Relaxed crystal structures

La2H3O (Pn-3m), relaxed in r2SCAN+rVV10:
{"group": "Pn-3m", "origin": 2, "cell": {"a": 5.653}, "sites": [["La", "4b", 0, 0, 0], ["O", "2a", 0.25, 0.25, 0.25], ["H", "6d", 0.25, 0.75, 0.75]]}

La3As2O (Pnma), relaxed in r2SCAN+rVV10:
{"group": "Pnma", "cell": {"a": 8.609, "b": 4.262, "c": 16.892}, "sites": [["La", "4c", 0.0021, 0.25, 0.1043], ["La", "4c", 0.1365, 0.25, 0.573], ["La", "4c", 0.3303, 0.25, 0.7739], ["As", "4c", 0.2446, 0.25, 0.9613], ["As", "4c", 0.407, 0.25, 0.2153], ["O", "4c", 0.3798, 0.25, 0.6372]]}

Sc2OI3 (C2/m), relaxed in r2SCAN+rVV10:
{"group": "C2/m", "cell": {"a": 18.465, "b": 3.828, "c": 10.501, "beta": 110.88}, "sites": [["Sc", "4i", 0.0731, 0, 0.4693], ["Sc", "4i", 0.4274, 0, 0.2652], ["O", "4i", 0.0439, 0, 0.641], ["I", "4i", 0.141, 0, 0.9571], ["I", "4i", 0.3006, 0, 0.3664], ["I", "4i", 0.4193, 0, 0.7482]]}

Th3C2O (Immm), relaxed in r2SCAN+rVV10:
{"group": "Immm", "cell": {"a": 3.738, "b": 5.268, "c": 11.123}, "sites": [["Th", "2a", 0, 0, 0], ["Th", "4i", 0, 0, 0.3311], ["C", "4j", 0.5, 0, 0.1694], ["O", "2d", 0.5, 0, 0.5]]}

La3Sb2O (Pnma), relaxed in r2SCAN+rVV10:
{"group": "Pnma", "cell": {"a": 8.995, "b": 4.463, "c": 17.659}, "sites": [["La", "4c", 0.0168, 0.25, 0.1065], ["La", "4c", 0.144, 0.25, 0.5726], ["La", "4c", 0.3307, 0.25, 0.7689], ["Sb", "4c", 0.2425, 0.25, 0.9543], ["Sb", "4c", 0.4092, 0.25, 0.212], ["O", "4c", 0.3706, 0.25, 0.6363]]}

Ti3Cu2O (P4132), relaxed in r2SCAN+rVV10:
{"group": "P4_132", "cell": {"a": 6.684}, "sites": [["Ti", "12d", 0.125, 0.2055, 0.4555], ["Cu", "8c", 0.0707, 0.0707, 0.0707], ["O", "4a", 0.375, 0.375, 0.375]]}

Ti3Zn2O (P4132), relaxed in r2SCAN+rVV10:
{"group": "P4_132", "cell": {"a": 6.787}, "sites": [["Ti", "12d", 0.125, 0.2083, 0.4583], ["Zn", "8c", 0.0716, 0.0716, 0.0716], ["O", "4a", 0.375, 0.375, 0.375]]}

Zr3Cd2O (P4132), relaxed in r2SCAN+rVV10:
{"group": "P4_132", "cell": {"a": 7.512}, "sites": [["Zr", "12d", 0.125, 0.2099, 0.4599], ["Cd", "8c", 0.0699, 0.0699, 0.0699], ["O", "4a", 0.375, 0.375, 0.375]]}

Tb2OCl3 (C2/m), relaxed in r2SCAN+rVV10:
{"group": "C2/m", "cell": {"a": 15.063, "b": 3.894, "c": 10.091, "beta": 118.1}, "sites": [["Tb", "4i", 0.0868, 0, 0.4495], ["Tb", "4i", 0.3659, 0, 0.2106], ["O", "4i", 0.084, 0, 0.6723], ["Cl", "4i", 0.1608, 0, 0.0145], ["Cl", "4i", 0.2683, 0, 0.3846], ["Cl", "4i", 0.4488, 0, 0.7693]]}

Zr3Cu2O (P4132), relaxed in r2SCAN+rVV10:
{"group": "P4_132", "cell": {"a": 7.163}, "sites": [["Zr", "12d", 0.125, 0.2053, 0.4553], ["Cu", "8c", 0.0709, 0.0709, 0.0709], ["O", "4a", 0.375, 0.375, 0.375]]}
